Relaxed structures from a DFT study of Al substituting for Ni at the coincidence interface of NiAl(110) with O-terminated α-quartz SiO2(0001)

They can include metastable forms and reference structures, such as a clean host or a free molecule. Learned potentials proposed many of the starting structures, and made any amorphous part.

A periodic cell (Al92Ni92O96Si40), relaxed in r2SCAN with the first 54 atoms held:
320
Lattice="8.5906 0 0 0 20.2483 0 -0.2055 -1.1179 22.9978" pbc="T T T"
Al 0.323 1.729 0.011
Al 5.979 9.548 0.025
Al 0.394 13.598 -0.001
Ni 4.376 11.595 0.145
Ni 4.623 15.631 0.084
Ni 7.573 15.771 0.084
Al 6.074 5.73 0.183
Ni 1.766 19.882 0.2
Ni 4.412 19.917 0.238
Ni 7.407 20.069 0.189
Ni 7.306 3.6 0.286
Ni 2.131 4.267 0.263
Ni 1.568 7.398 0.301
Ni 7.726 11.599 0.334
Ni 4.506 3.777 0.377
Ni 7.671 7.635 0.387
Ni 3.167 9.546 0.438
Ni 1.755 11.624 0.533
O 2.204 10.683 20.132
Si 1.721 12.199 20.113
Si 6.151 -0.818 20.418
Si 1.805 7.101 20.401
Si 5.924 9.851 20.381
Si 6.051 14.707 20.443
Si 1.688 17.089 20.406
Si 5.831 4.633 20.533
Si 1.35 2.234 20.606
O 5.475 0.411 21.19
O 1.165 8.38 21.202
O 6.087 8.532 21.294
O 2.344 15.921 21.348
O 1.01 3.581 21.419
O 5.422 11.062 21.354
O 6.557 13.489 21.383
O 5.229 15.69 21.448
O 6.41 18.176 21.432
O 2.326 6.003 21.451
Al 2.36 9.73 21.535
O 0.728 17.831 21.503
O 6.87 3.853 21.569
O 1.46 12.817 21.64
O 1.416 0.973 21.668
O 4.889 5.296 21.715
Al -0.101 4.444 22.546
Al 3.287 5 22.596
Al 5.874 12.322 22.563
Al 5.809 16.915 22.613
Al 5.644 0.659 22.918
Al 0.334 8.46 22.94
Al 3.006 16.685 22.894
Al 0.069 16.781 22.876
Al 2.833 0.674 22.972
Al 2.891 12.56 22.989
Ni 1.487 14.754 22.977
Ni 4.698 13.738 1.826
Ni 4.66 17.795 1.837
Ni 7.374 17.817 1.772
Ni 7.425 13.742 1.922
Al 3.175 15.75 1.945
Ni 1.736 17.772 1.904
Ni 7.421 1.656 1.999
Al 0.363 3.663 2.028
Al 0.327 15.741 1.971
Al 6.057 15.766 1.98
Al 0.269 19.826 2.039
Ni 1.722 1.564 2.057
Ni 4.565 1.615 2.065
Ni 4.495 5.679 2.066
Ni 7.556 5.66 2.066
Al 3.197 7.742 2.057
Al 6.007 7.656 2.084
Ni 7.48 9.669 2.057
Al 6.047 11.717 2.069
Ni 1.756 13.713 2.099
Al 3.123 19.818 2.117
Al 6.001 19.868 2.054
Al 3.116 3.602 2.248
Al 6.001 3.67 2.199
Ni 1.765 5.709 2.182
Ni 4.721 9.716 2.19
Al 0.372 7.71 2.266
Ni 1.692 9.731 2.314
Al 0.282 11.727 2.319
Al 3.269 11.699 2.251
Al 0.269 17.779 3.919
Al 3.182 17.783 3.942
Ni 1.75 15.76 3.962
Ni 4.619 15.786 3.989
Ni 7.455 15.765 4.007
Al 6.037 17.8 3.962
Ni 4.598 19.816 4.048
Ni 7.457 19.823 4.048
Al 0.28 1.607 4.073
Al 3.14 1.595 4.122
Al 6.033 1.61 4.093
Ni 7.495 3.633 4.102
Al 0.316 5.66 4.142
Al 6.033 5.651 4.106
Ni 4.609 7.666 4.083
Ni 7.441 7.662 4.107
Al 0.295 13.764 4.116
Al 3.219 13.76 4.084
Al 6.03 13.763 4.053
Ni 1.684 19.821 4.062
Ni 1.682 3.628 4.17
Ni 4.589 3.627 4.163
Al 3.163 5.66 4.164
Ni 1.797 7.698 4.17
Al 0.285 9.716 4.218
Al 3.214 9.711 4.201
Al 6.066 9.703 4.162
Ni 1.774 11.73 4.24
Ni 4.664 11.727 4.218
Ni 7.421 11.76 4.222
Ni 1.718 17.821 5.895
Al 3.138 15.782 6.044
Ni 4.569 17.822 5.997
Ni 7.491 17.776 5.984
Ni 4.606 1.639 6.116
Ni 7.481 1.612 6.145
Ni 7.489 5.673 6.141
Al 6.03 7.676 6.132
Al 0.357 15.77 6.053
Al 6.028 15.781 6.055
Al 0.283 19.829 6.087
Al 3.135 19.849 6.058
Al 6.04 19.832 6.051
Ni 1.674 1.609 6.153
Al 3.119 3.639 6.158
Al 6.067 3.635 6.162
Al 0.302 3.655 6.199
Ni 4.608 5.633 6.153
Ni 1.714 5.694 6.179
Al 0.308 7.706 6.16
Al 3.198 7.691 6.156
Ni 1.744 9.741 6.22
Ni 4.636 9.712 6.223
Ni 7.46 9.719 6.18
Al 0.295 11.75 6.247
Al 3.206 11.742 6.222
Al 6.051 11.767 6.248
Ni 1.768 13.74 6.152
Ni 4.611 13.772 6.164
Ni 7.462 13.776 6.183
Ni 4.478 15.826 8.049
Ni 7.587 15.795 8.036
Al 0.352 17.806 7.973
Al 3.081 17.838 7.957
Al 6.027 17.793 7.956
Ni 4.574 19.83 8.005
Al 3.142 1.613 8.076
Al 6.044 1.572 8.112
Ni 4.541 3.638 8.125
Al 3.156 5.671 8.144
Al 6.083 5.66 8.107
Ni 1.788 7.718 8.131
Ni 7.438 7.714 8.129
Ni 7.467 19.83 8.111
Ni 1.692 -0.378 8.163
Al 0.279 1.617 8.204
Ni 7.545 3.651 8.243
Al 0.281 5.723 8.225
Ni 4.605 7.686 8.157
Al 0.287 9.728 8.205
Al 3.19 9.712 8.195
Al 6.069 9.733 8.177
Al 0.367 13.767 8.168
Al 3.213 13.757 8.209
Ni 1.719 3.662 8.289
Ni 4.629 11.735 8.272
Ni 1.794 11.758 8.269
Al 5.963 13.866 8.256
Ni 1.788 15.747 8.313
Ni 7.397 11.813 8.36
Ni 4.554 17.803 9.761
Ni 7.441 17.877 9.795
Ni 4.576 1.644 9.947
Ni 6.066 15.88 9.853
Ni 1.809 1.628 10.026
Ni 1.767 5.678 10.028
Ni 4.665 5.729 9.961
Ni 4.672 9.672 10.028
Ni 7.498 13.849 9.967
Ni 1.696 17.878 9.979
Ni 7.374 1.677 10.091
Al 5.975 3.641 10.057
Ni 7.399 5.626 10.144
Ni 0.321 7.658 10.056
Ni 7.446 9.633 10.1
Ni 1.72 9.733 10.057
Ni 1.799 13.685 10.125
Ni 5.92 -0.468 10.152
Al 3.278 -0.417 10.187
Al 6.082 7.69 10.226
Al 0.305 11.781 10.331
Al 0.239 15.939 10.296
Al 0.114 -0.355 10.356
Al 3.135 7.7 10.418
Al 3.249 11.642 10.353
Al 3.29 15.873 10.397
Al 3.244 3.7 10.479
Al 0.383 3.611 10.606
Al 6.035 11.767 10.568
O 4.556 12.373 11.627
O 7.626 11.303 11.692
O 3.133 14.562 11.659
Al 5.988 17.615 11.687
Al 5.549 0.97 12.021
O 0.119 15.342 11.968
Al 0.931 8.016 12.212
Al 1.362 18.407 12.231
O 0.249 -0.42 12.295
O 3.637 4.135 12.255
O 0.641 4.181 12.314
Al 5.26 5.381 12.286
O 7.067 5.586 12.301
O 2.758 7.954 12.294
O 4.517 17.21 12.57
O 7.084 1.475 12.694
Si 3.923 13.529 12.656
O 7.165 17.346 12.938
O 2.756 19.185 12.918
O 4.431 1.7 13.129
O 0.451 9.418 13.088
Si 8.343 5.178 13.185
O 4.976 6.835 13.159
Si 8.138 10.721 13.174
Si 8.175 16.159 13.227
Si 8.244 0.648 13.402
Si 4.003 3.16 13.509
Si 3.817 7.821 13.543
O 5.1 14.294 13.484
Si 3.964 18.346 13.54
O 0.622 6.6 13.694
O 2.936 12.724 13.699
O 0.958 17.168 13.675
O 0.393 11.95 13.821
O 5.201 19.391 13.824
O 5.291 4.163 13.943
O 0.784 1.659 13.954
O 4.413 9.259 13.992
O 6.795 10.395 13.987
O 7.557 15.123 14.319
O 7.788 4.588 14.605
O 7.63 -0.197 14.66
O 2.916 3.084 14.694
Si 1.751 12.164 14.685
O 2.979 7.177 14.768
Si 6.08 14.573 14.763
Si 5.706 9.64 14.888
O 3.358 17.621 14.877
Si 6.145 -0.625 15.134
Si 1.798 17.311 15.132
Si 1.729 2.087 15.183
Si 6.31 4.388 15.227
Si 1.449 6.931 15.163
O 2.037 10.749 15.444
O 6.219 13.161 15.529
O 6.296 8.294 15.58
O 0.936 8.303 15.846
O 1.499 13.259 15.845
O 5.471 15.675 15.785
O 1.546 15.882 15.76
O 2.252 0.718 15.852
O 5.457 0.553 15.988
O 5.83 5.695 16.027
O 5.287 10.692 16.027
O 6.164 18.258 15.962
O 1.182 18.509 16.002
O 6.22 3.079 16.132
O 1.396 5.646 16.118
O 0.969 2.974 16.309
Si 1.546 9.658 16.552
Si 6.057 7.154 16.699
Si 5.725 12.109 16.654
Si 1.543 14.599 16.726
Si 1.735 -0.453 16.833
Si 5.778 16.921 16.776
Si 5.684 1.803 16.967
Si 1.237 4.357 17.096
O 2.832 9.255 17.437
O 4.399 12.624 17.406
O 0.368 10.258 17.486
O 7.391 7.05 17.616
O 4.767 7.497 17.596
O 0.212 14.668 17.641
O 2.895 14.716 17.599
O 0.496 0.074 17.706
O 4.271 2.184 17.655
O 6.935 11.931 17.688
O 7.096 16.655 17.674
O 4.447 17.146 17.677
O 3.01 19.372 17.71
O 2.583 4.208 18.017
O -0.109 4.628 17.962
O 6.788 1.412 18.055
Si 3.866 8.542 18.444
Si 3.849 13.725 18.439
Si 8.055 11.13 18.514
Si 8.166 15.845 18.554
Si 3.887 18.359 18.603
Si 3.608 3.165 18.75
Si 7.955 5.981 18.687
Si 8.064 0.736 18.755
O 0.826 16.726 19.084
O 4.815 9.603 19.202
O 0.366 12.269 19.245
O 5.12 14.408 19.154
O 5.21 19.07 19.157
O 0.651 6.569 19.43
O 0.199 1.946 19.532
O 4.85 3.888 19.506
O 3.051 7.687 19.557
O 7.33 10.203 19.624
O 2.92 13.109 19.581
O 6.745 5.652 19.701
O 7.596 -0.403 19.79
O 2.775 2.327 19.848
O 2.96 17.918 19.846
O 7.427 15.329 19.879

A periodic cell (Al93Ni91O96Si40), relaxed in r2SCAN with the first 54 atoms held:
320
Lattice="8.5906 0 0 0 20.2483 0 -0.2055 -1.1179 22.9978" pbc="T T T"
Al 0.323 1.729 0.011
Al 5.979 9.548 0.025
Al 0.394 13.598 -0.001
Ni 4.376 11.595 0.145
Ni 4.623 15.631 0.084
Ni 7.573 15.771 0.084
Al 6.074 5.73 0.183
Ni 1.766 19.882 0.2
Ni 4.412 19.917 0.238
Ni 7.407 20.069 0.189
Ni 7.306 3.6 0.286
Ni 2.131 4.267 0.263
Ni 1.568 7.398 0.301
Ni 7.726 11.599 0.334
Ni 4.506 3.777 0.377
Ni 7.671 7.635 0.387
Ni 3.167 9.546 0.438
Ni 1.755 11.624 0.533
O 2.204 10.683 20.132
Si 1.721 12.199 20.113
Si 6.151 -0.818 20.418
Si 1.805 7.101 20.401
Si 5.924 9.851 20.381
Si 6.051 14.707 20.443
Si 1.688 17.089 20.406
Si 5.831 4.633 20.533
Si 1.35 2.234 20.606
O 5.475 0.411 21.19
O 1.165 8.38 21.202
O 6.087 8.532 21.294
O 2.344 15.921 21.348
O 1.01 3.581 21.419
O 5.422 11.062 21.354
O 6.557 13.489 21.383
O 5.229 15.69 21.448
O 6.41 18.176 21.432
O 2.326 6.003 21.451
Al 2.36 9.73 21.535
O 0.728 17.831 21.503
O 6.87 3.853 21.569
O 1.46 12.817 21.64
O 1.416 0.973 21.668
O 4.889 5.296 21.715
Al -0.101 4.444 22.546
Al 3.287 5 22.596
Al 5.874 12.322 22.563
Al 5.809 16.915 22.613
Al 5.644 0.659 22.918
Al 0.334 8.46 22.94
Al 3.006 16.685 22.894
Al 0.069 16.781 22.876
Al 2.833 0.674 22.972
Al 2.891 12.56 22.989
Ni 1.487 14.754 22.977
Ni 4.695 13.731 1.828
Ni 4.66 17.789 1.837
Ni 7.373 17.811 1.772
Ni 7.424 13.736 1.918
Al 3.172 15.743 1.941
Ni 1.735 17.767 1.903
Ni 7.422 1.647 2.009
Al 0.361 3.65 2.034
Al 3.196 7.733 2.048
Al 0.326 15.733 1.969
Al 6.056 15.758 1.976
Al 0.267 19.819 2.047
Ni 1.718 1.553 2.066
Ni 4.566 1.605 2.079
Ni 7.554 5.649 2.062
Ni 4.49 5.67 2.058
Al 6.005 7.647 2.078
Ni 7.477 9.661 2.055
Al 6.045 11.709 2.065
Ni 1.755 13.704 2.098
Al 3.123 19.81 2.124
Al 6.002 19.86 2.062
Al 5.999 3.655 2.201
Ni 1.763 5.699 2.178
Ni 4.72 9.708 2.188
Al 3.265 11.686 2.249
Al 3.112 3.586 2.25
Al 0.368 7.695 2.263
Ni 1.685 9.718 2.305
Al 0.281 11.716 2.318
Al 0.267 17.763 3.918
Al 3.184 17.766 3.941
Al 6.028 13.743 4.047
Ni 1.749 15.742 3.956
Ni 7.452 15.747 4.001
Ni 4.617 15.765 3.979
Al 6.034 17.783 3.963
Al 0.277 1.585 4.096
Al 3.137 1.575 4.14
Al 6.033 1.587 4.114
Ni 7.489 3.613 4.114
Al 0.311 5.638 4.136
Al 6.028 5.63 4.096
Ni 4.599 7.647 4.064
Ni 7.436 7.642 4.098
Al 0.292 13.746 4.11
Al 3.215 13.74 4.081
Ni 1.685 19.803 4.077
Ni 4.597 19.798 4.065
Ni 7.455 19.803 4.068
Ni 1.677 3.607 4.179
Ni 4.589 3.603 4.166
Al 3.159 5.635 4.156
Ni 1.794 7.676 4.158
Al 0.281 9.693 4.21
Al 3.206 9.691 4.191
Al 6.063 9.682 4.156
Ni 1.768 11.708 4.24
Ni 4.661 11.707 4.211
Ni 7.418 11.738 4.22
Ni 1.719 17.787 5.885
Al 0.352 15.74 6.042
Al 3.136 15.751 6.035
Al 6.027 15.753 6.046
Ni 4.567 17.79 6
Ni 7.487 17.751 5.981
Ni 4.603 1.601 6.148
Ni 4.607 5.597 6.133
Ni 7.476 5.637 6.128
Al 6.024 7.641 6.112
Al 0.3 7.67 6.146
Al 3.189 7.656 6.136
Al 0.291 19.802 6.115
Al 3.133 19.816 6.084
Al 6.029 19.802 6.082
Ni 1.678 1.577 6.19
Ni 7.475 1.572 6.187
Al 0.295 3.611 6.209
Al 3.12 3.603 6.166
Al 6.06 3.591 6.177
Ni 1.71 5.66 6.163
Ni 1.74 9.704 6.21
Ni 4.624 9.674 6.204
Ni 7.456 9.683 6.173
Al 0.289 11.72 6.238
Al 3.203 11.709 6.215
Al 6.043 11.732 6.242
Ni 1.764 13.708 6.152
Ni 4.608 13.738 6.158
Ni 7.456 13.743 6.172
Ni 4.485 15.788 8.032
Ni 7.583 15.758 8.024
Al 0.354 17.767 7.956
Al 3.078 17.791 7.959
Al 6.03 17.755 7.962
Al 3.147 1.57 8.115
Ni 4.532 3.593 8.149
Al 3.156 5.634 8.123
Al 6.064 5.608 8.094
Ni 4.597 7.644 8.11
Ni 1.766 7.676 8.127
Ni 7.427 7.651 8.124
Ni 4.547 19.778 8.06
Ni 7.466 19.782 8.133
Al 6.037 1.516 8.168
Al 0.279 1.571 8.248
Al 0.281 5.629 8.183
Al 0.279 9.722 8.183
Al 3.175 9.67 8.187
Al 6.052 9.688 8.152
Al 0.355 13.724 8.155
Al 3.212 13.723 8.201
Al 5.958 13.826 8.239
Ni 1.718 19.83 8.231
Ni 1.724 3.612 8.302
Ni 7.532 3.59 8.271
Ni 1.793 11.729 8.255
Ni 4.619 11.696 8.266
Ni 1.776 15.7 8.288
Ni 7.382 11.767 8.357
Ni 4.553 17.747 9.765
Ni 7.468 17.82 9.793
Ni 7.491 13.804 9.949
Ni 6.074 15.83 9.85
Ni 4.555 1.567 10.009
Ni 1.785 5.66 10.007
Ni 4.649 5.677 9.961
Al 0.272 7.619 10.047
Ni 4.66 9.67 10.016
Ni 1.678 17.802 9.956
Ni 1.827 1.582 10.067
Al 5.958 3.586 10.078
Ni 7.371 5.606 10.123
Ni 7.407 9.603 10.079
Ni 1.714 9.693 10.058
Ni 1.78 13.648 10.106
Ni 7.381 1.645 10.164
Al 5.982 7.669 10.185
Ni 5.923 19.72 10.174
Al 0.124 -0.399 10.34
Al 0.295 11.739 10.328
Al 0.238 15.856 10.319
Al 3.198 7.677 10.428
Al 3.246 11.625 10.353
Al 3.285 15.81 10.353
Al 3.295 19.736 10.437
Al 3.243 3.65 10.504
Al 0.392 3.605 10.609
Al 6.035 11.742 10.577
O 4.568 12.357 11.63
O 7.641 11.315 11.724
O 3.156 14.547 11.66
Al 6.01 17.506 11.663
O 0.195 15.34 12.027
Al 5.535 0.873 12.101
Al 1.369 18.361 12.177
O 0.325 -0.428 12.312
O 3.639 4.142 12.27
O 0.654 4.199 12.319
Al 5.281 5.4 12.279
O 7.092 5.62 12.296
O 2.811 7.96 12.335
Al 1.02 8.066 12.382
O 2.919 19.206 12.534
O 7.119 1.44 12.626
Si 3.952 13.523 12.655
O 4.619 17.172 12.696
O 7.237 17.381 12.898
O 4.465 1.723 13.172
Si 8.361 5.202 13.184
O 5.013 6.828 13.204
O 0.502 9.488 13.169
Si 8.16 10.778 13.211
Si 8.214 16.184 13.242
Si 8.288 0.658 13.375
Si 4.03 18.435 13.436
Si 4.021 3.183 13.526
O 5.142 14.286 13.473
Si 3.868 7.826 13.585
O 0.657 6.628 13.726
O 2.972 12.731 13.715
O 0.999 17.237 13.681
O 5.246 19.524 13.722
O 0.407 12.017 13.846
O 0.801 1.697 13.928
O 5.311 4.184 13.947
O 4.45 9.271 14.017
O 6.827 10.432 14.031
O 7.571 15.19 14.357
O 7.659 -0.158 14.649
O 7.805 4.619 14.607
O 2.932 3.099 14.713
Si 1.775 12.204 14.702
O 3.01 7.197 14.808
Si 6.093 14.601 14.765
O 3.301 17.949 14.804
Si 5.733 9.671 14.918
Si 6.165 -0.578 15.091
Si 1.825 17.396 15.135
Si 1.734 2.103 15.177
Si 6.327 4.413 15.23
Si 1.482 6.944 15.207
O 2.039 10.785 15.465
O 6.247 13.199 15.547
O 6.321 8.324 15.609
O 1.738 15.922 15.698
O 2.224 0.704 15.818
O 5.445 15.7 15.772
O 6.135 18.267 15.849
O 0.954 8.319 15.867
O 1.541 13.313 15.852
O 5.473 0.572 15.976
O 5.845 5.715 16.037
O 5.293 10.726 16.045
O 6.237 3.098 16.131
O 1.415 5.654 16.144
O 1.151 18.492 16.089
O 0.975 2.979 16.312
Si 1.548 9.688 16.566
Si 6.066 7.174 16.712
Si 5.726 12.15 16.664
Si 1.579 14.67 16.704
Si 5.753 16.968 16.735
Si 1.709 -0.425 16.854
Si 5.68 1.827 16.961
Si 1.237 4.358 17.11
O 4.385 12.677 17.38
O 2.832 9.282 17.45
O 0.355 10.281 17.483
O 0.196 14.794 17.532
O 4.257 2.206 17.628
O 7.395 7.066 17.633
O 4.762 7.51 17.592
O 4.402 17.226 17.596
O 0.461 0.131 17.687
O 6.919 11.965 17.716
O 2.872 14.762 17.661
O 7.05 16.736 17.676
O 2.981 -0.801 17.758
O 2.574 4.213 18.039
O -0.121 4.63 17.956
O 6.756 1.437 18.076
Si 3.863 8.552 18.447
Si 3.839 13.745 18.45
Si 8.047 11.151 18.519
Si 8.139 15.902 18.524
Si 3.871 18.395 18.595
Si 7.953 5.983 18.692
Si 8.04 0.762 18.762
Si 3.605 3.165 18.751
O 0.803 16.756 19.088
O 4.817 9.607 19.203
O 0.371 12.289 19.237
O 5.111 14.42 19.159
O 5.21 19.067 19.155
O 0.654 6.56 19.433
O 0.185 1.962 19.542
O 4.851 3.88 19.507
O 3.047 7.688 19.551
O 7.331 10.213 19.626
O 2.932 13.095 19.588
O 6.739 5.654 19.699
O 7.592 -0.397 19.782
O 2.772 2.313 19.838
O 7.417 15.317 19.832
O 2.962 17.905 19.831

A periodic cell (Al93Ni91O96Si40), relaxed in r2SCAN with the first 54 atoms held:
320
Lattice="8.5906 0 0 0 20.2483 0 -0.2055 -1.1179 22.9978" pbc="T T T"
Al 0.323 1.729 0.011
Al 5.979 9.548 0.025
Al 0.394 13.598 -0.001
Ni 4.376 11.595 0.145
Ni 4.623 15.631 0.084
Ni 7.573 15.771 0.084
Al 6.074 5.73 0.183
Ni 1.766 19.882 0.2
Ni 4.412 19.917 0.238
Ni 7.407 20.069 0.189
Ni 7.306 3.6 0.286
Ni 2.131 4.267 0.263
Ni 1.568 7.398 0.301
Ni 7.726 11.599 0.334
Ni 4.506 3.777 0.377
Ni 7.671 7.635 0.387
Ni 3.167 9.546 0.438
Ni 1.755 11.624 0.533
O 2.204 10.683 20.132
Si 1.721 12.199 20.113
Si 6.151 -0.818 20.418
Si 1.805 7.101 20.401
Si 5.924 9.851 20.381
Si 6.051 14.707 20.443
Si 1.688 17.089 20.406
Si 5.831 4.633 20.533
Si 1.35 2.234 20.606
O 5.475 0.411 21.19
O 1.165 8.38 21.202
O 6.087 8.532 21.294
O 2.344 15.921 21.348
O 1.01 3.581 21.419
O 5.422 11.062 21.354
O 6.557 13.489 21.383
O 5.229 15.69 21.448
O 6.41 18.176 21.432
O 2.326 6.003 21.451
Al 2.36 9.73 21.535
O 0.728 17.831 21.503
O 6.87 3.853 21.569
O 1.46 12.817 21.64
O 1.416 0.973 21.668
O 4.889 5.296 21.715
Al -0.101 4.444 22.546
Al 3.287 5 22.596
Al 5.874 12.322 22.563
Al 5.809 16.915 22.613
Al 5.644 0.659 22.918
Al 0.334 8.46 22.94
Al 3.006 16.685 22.894
Al 0.069 16.781 22.876
Al 2.833 0.674 22.972
Al 2.891 12.56 22.989
Ni 1.487 14.754 22.977
Ni 4.7 13.738 1.827
Ni 4.661 17.797 1.835
Ni 7.375 17.823 1.774
Ni 7.427 13.746 1.913
Al 3.176 15.752 1.94
Ni 1.74 17.774 1.901
Ni 7.424 1.654 2
Al 0.359 3.659 2.044
Al 3.201 7.742 2.046
Al 0.327 15.745 1.967
Al 6.059 15.77 1.976
Al 0.271 19.83 2.046
Ni 1.723 1.565 2.062
Ni 4.564 1.619 2.07
Ni 4.489 5.675 2.055
Ni 7.565 5.659 2.057
Al 6.002 7.655 2.068
Ni 7.48 9.664 2.058
Al 6.051 11.718 2.065
Ni 1.755 13.714 2.094
Al 3.125 19.823 2.122
Al 6.002 19.871 2.061
Al 6.014 3.668 2.207
Ni 1.768 5.708 2.178
Ni 4.722 9.721 2.185
Al 3.268 11.701 2.246
Al 3.107 3.599 2.257
Al 0.378 7.71 2.262
Ni 1.696 9.732 2.309
Al 0.282 11.727 2.317
Al 0.276 17.786 3.918
Al 3.188 17.785 3.939
Al 6.039 13.766 4.044
Ni 1.753 15.763 3.951
Ni 4.624 15.787 3.979
Ni 7.459 15.77 3.998
Al 6.041 17.804 3.962
Al 0.286 1.61 4.079
Al 3.143 1.599 4.144
Al 6.035 1.606 4.09
Al 0.325 5.665 4.131
Al 6.024 5.652 4.085
Ni 4.611 7.674 4.066
Ni 7.433 7.663 4.084
Al 0.297 13.766 4.107
Al 3.22 13.763 4.074
Ni 1.697 19.83 4.076
Ni 4.596 19.817 4.065
Ni 7.463 19.833 4.071
Ni 1.667 3.633 4.206
Ni 4.595 3.62 4.156
Ni 7.499 3.642 4.162
Al 3.18 5.654 4.155
Ni 1.82 7.698 4.155
Al 0.289 9.717 4.205
Al 3.219 9.716 4.194
Al 6.069 9.709 4.152
Ni 1.775 11.73 4.235
Ni 4.669 11.739 4.2
Ni 7.426 11.754 4.225
Ni 1.73 17.821 5.886
Al 0.361 15.771 6.038
Al 3.141 15.78 6.029
Al 6.039 15.783 6.044
Ni 4.574 17.817 5.997
Ni 7.498 17.779 5.979
Ni 4.656 1.628 6.138
Ni 7.476 1.565 6.117
Ni 1.75 5.691 6.138
Ni 7.468 5.705 6.069
Al 0.322 7.722 6.116
Al 3.214 7.684 6.149
Al 6.022 7.681 6.108
Ni 1.771 13.74 6.143
Ni 4.615 13.775 6.147
Al 0.303 19.828 6.111
Al 6.038 19.818 6.078
Al 3.142 19.855 6.082
Ni 1.648 1.629 6.178
Al 3.134 3.631 6.153
Al 6.064 3.617 6.177
Ni 4.628 5.619 6.164
Ni 1.751 9.742 6.207
Ni 4.643 9.715 6.207
Ni 7.461 9.733 6.17
Al 0.301 11.748 6.237
Al 3.213 11.743 6.205
Al 6.049 11.771 6.237
Ni 7.468 13.772 6.173
Al 0.246 3.665 6.32
Ni 7.421 7.73 8.044
Ni 4.493 15.818 8.021
Ni 7.598 15.788 8.023
Al 0.364 17.802 7.952
Al 3.089 17.829 7.954
Al 6.045 17.789 7.958
Al 3.167 1.592 8.063
Ni 4.499 3.628 8.147
Al 6.178 5.57 8.096
Al 0.33 5.812 8.094
Ni 1.811 7.723 8.117
Ni 4.569 19.814 8.058
Ni 7.482 19.833 8.135
Ni 1.721 -0.378 8.223
Al 0.27 1.641 8.249
Al 6.093 1.585 8.153
Ni 1.812 3.632 8.243
Al 3.173 5.669 8.193
Ni 4.63 7.644 8.154
Al 0.294 9.707 8.2
Al 3.196 9.7 8.167
Al 6.065 9.741 8.171
Ni 1.797 11.756 8.243
Al 0.368 13.759 8.151
Al 3.22 13.753 8.19
Al 5.967 13.857 8.235
Ni 4.625 11.732 8.255
Ni 7.408 11.807 8.336
Ni 1.787 15.733 8.279
Ni 8.035 3.848 9.031
Ni 6.083 15.851 9.838
Ni 4.564 17.761 9.753
Ni 7.482 17.842 9.789
Ni 7.499 13.825 9.949
Ni 4.565 1.566 9.965
Al 5.961 3.551 10.028
Ni 1.62 5.527 10.015
Ni 4.809 5.707 9.97
Ni 0.274 7.632 10.046
Ni 1.75 9.723 10.041
Ni 4.626 9.685 10.011
Ni 1.692 17.815 9.95
Ni 1.902 1.536 10.051
Ni 7.459 9.675 10.09
Ni 1.798 13.677 10.1
Ni 7.409 1.617 10.204
Al 6.051 7.78 10.162
Ni 5.939 19.724 10.171
Al 0.162 -0.391 10.344
Al 3.245 11.655 10.337
Al 0.316 11.773 10.316
Al 3.299 15.828 10.35
Al 0.249 15.879 10.307
Al 3.094 7.616 10.362
Al 3.314 19.73 10.449
Al 3.292 3.674 10.469
Al 7.628 5.721 10.545
Al 6.037 11.771 10.536
Al 0.646 3.322 10.988
O 4.571 12.363 11.614
O 3.156 14.553 11.649
O 7.651 11.271 11.682
Al 6.013 17.515 11.657
O 0.181 15.331 12.005
Al 5.564 0.898 12.052
Al 0.955 8.015 12.172
Al 1.373 18.339 12.176
O 0.314 -0.471 12.33
O 3.678 4.136 12.271
Al 5.248 5.34 12.302
O 7.155 5.475 12.341
O 2.782 7.871 12.267
O 2.915 19.186 12.549
O 7.144 1.434 12.63
O 0.713 4.1 12.601
Si 3.947 13.523 12.643
O 4.612 17.155 12.671
O 7.227 17.363 12.9
O 0.51 9.408 13.08
O 4.492 1.705 13.154
O 5.024 6.803 13.176
Si 8.176 10.701 13.162
Si 8.205 16.165 13.231
Si 8.284 0.613 13.393
Si 8.397 5.156 13.36
Si 4.026 18.404 13.44
Si 4.031 3.152 13.524
Si 3.85 7.797 13.517
O 5.132 14.281 13.47
O 2.962 12.725 13.693
O 0.995 17.207 13.672
O 5.233 19.483 13.748
O 0.63 6.595 13.765
O 0.415 11.944 13.806
O 4.445 9.246 13.938
O 0.809 1.636 13.951
O 5.31 4.162 13.972
O 6.845 10.355 13.988
O 7.568 15.164 14.343
O 7.636 -0.178 14.665
O 2.941 3.062 14.703
Si 1.767 12.18 14.673
O 7.751 4.654 14.753
O 3.011 7.194 14.766
Si 6.09 14.582 14.759
O 3.3 17.892 14.801
Si 5.718 9.632 14.865
Si 6.145 -0.608 15.108
Si 1.814 17.371 15.129
Si 1.741 2.08 15.186
Si 1.492 6.951 15.198
Si 6.256 4.402 15.304
O 2.049 10.776 15.455
O 6.241 13.176 15.532
O 6.273 8.283 15.584
O 1.702 15.908 15.712
O 2.242 0.698 15.848
O 1.506 13.296 15.812
O 5.449 15.675 15.775
O 0.967 8.319 15.869
O 6.132 18.243 15.876
O 5.451 0.541 15.995
O 5.289 10.705 15.984
O 1.45 5.66 16.148
O 5.734 5.694 16.09
O 1.147 18.49 16.063
O 6.18 3.075 16.175
O 0.983 2.984 16.297
Si 1.558 9.688 16.562
Si 5.727 12.113 16.639
Si 6.031 7.162 16.72
Si 1.574 14.635 16.694
Si 5.762 16.935 16.748
Si 1.716 -0.449 16.855
Si 5.658 1.782 16.991
Si 1.251 4.36 17.104
O 4.399 12.63 17.387
O 2.84 9.293 17.451
O 0.368 10.273 17.486
O 7.386 7.04 17.605
O 4.759 7.522 17.625
O 2.892 14.716 17.616
O 0.213 14.75 17.559
O 4.421 17.182 17.628
O 2.99 -0.848 17.742
O 0.473 0.102 17.7
O 4.241 2.152 17.67
O 6.925 11.924 17.685
O 7.072 16.701 17.666
O 2.585 4.197 18.035
O -0.105 4.628 17.953
O 6.761 1.405 18.08
Si 3.852 13.717 18.438
Si 3.858 8.569 18.461
Si 8.052 11.138 18.515
Si 8.155 15.877 18.529
Si 3.882 18.37 18.601
Si 7.956 5.98 18.683
Si 8.052 0.745 18.768
Si 3.608 3.154 18.764
O 0.814 16.743 19.084
O 4.811 9.627 19.208
O 0.367 12.281 19.239
O 5.116 14.405 19.155
O 5.215 19.065 19.151
O 0.654 6.571 19.422
O 0.196 1.956 19.532
O 4.858 3.877 19.502
O 3.046 7.703 19.564
O 7.332 10.206 19.624
O 2.928 13.096 19.581
O 6.745 5.648 19.695
O 7.6 -0.404 19.797
O 7.421 15.316 19.84
O 2.968 17.905 19.842
O 2.78 2.317 19.862
